Relaxed crystal structures

BaCo2(PO4)2·H2O (C2), relaxed in r2SCAN:
{"group": "C2", "cell": {"a": 9.205, "b": 4.886, "c": 8.323, "beta": 91.82}, "sites": [["Ba", "2a", 0, 0, 0], ["Co", "4c", 0.1674, 0.4413, 0.6464], ["H", "4c", 0.0595, 0.0561, 0.4339], ["P", "4c", 0.1545, 0.5087, 0.2616], ["O", "2b", 0, 0.1724, 0.5], ["O", "4c", 0.0068, 0.5593, 0.7894], ["O", "4c", 0.18, 0.1994, 0.2545], ["O", "4c", 0.184, 0.6333, 0.4324], ["O", "4c", 0.245, 0.1701, 0.8469]]}

K3Mn2CoP3 (Pmmn), relaxed in r2SCAN:
{"group": "Pmmn", "origin": 2, "cell": {"a": 12.327, "b": 4.097, "c": 7.815}, "sites": [["Co", "2a", 0.25, 0.25, -0.0045], ["Mn", "4f", 0.5848, 0.25, -0.0008], ["P", "4f", 0.0852, 0.25, 0.1704], ["P", "2b", 0.25, 0.75, 0.8352], ["K", "4f", 0.0842, 0.25, 0.6496], ["K", "2b", 0.25, 0.75, 0.3477]]}

Li5Mn2CoP2H6 (C2/m), relaxed in r2SCAN:
{"group": "C2/m", "cell": {"a": 19.113, "b": 4.253, "c": 4.279, "beta": 101.67}, "sites": [["Li", "2a", 0, 0, 0], ["Li", "4i", 0.0919, 0, 0.6028], ["Li", "4i", 0.4034, 0, 0.854], ["Mn", "4i", 0.2491, 0, 0.7495], ["Co", "2d", 0, 0.5, 0.5], ["P", "4i", 0.1799, 0, 0.1861], ["H", "4i", 0.4254, 0, 0.2904], ["H", "8j", 0.0292, 0.2568, 0.3082]]}

BaCo2(PO4)2 (R-3), relaxed in r2SCAN:
{"group": "R-3", "cell": {"a": 4.842, "c": 23.326}, "sites": [["Ba", "3a", 0, 0, 0], ["Co", "6c", 0, 0, 0.17], ["P", "6c", 0, 0, 0.4259], ["O", "6c", 0, 0, 0.361], ["O", "18f", 0.0342, 0.3569, 0.1142]]}

Li5Mn2CoP2H4 (Fmmm), relaxed in r2SCAN:
{"group": "Fmmm", "cell": {"a": 5.667, "b": 5.779, "c": 20.256}, "sites": [["Co", "4a", 0, 0, 0], ["Li", "4b", 0, 0, 0.5], ["Li", "16j", 0.25, 0.25, 0.1031], ["Mn", "8f", 0.25, 0.25, 0.25], ["P", "8i", 0, 0, 0.3177], ["H", "16n", 0.1991, 0, 0.0518]]}
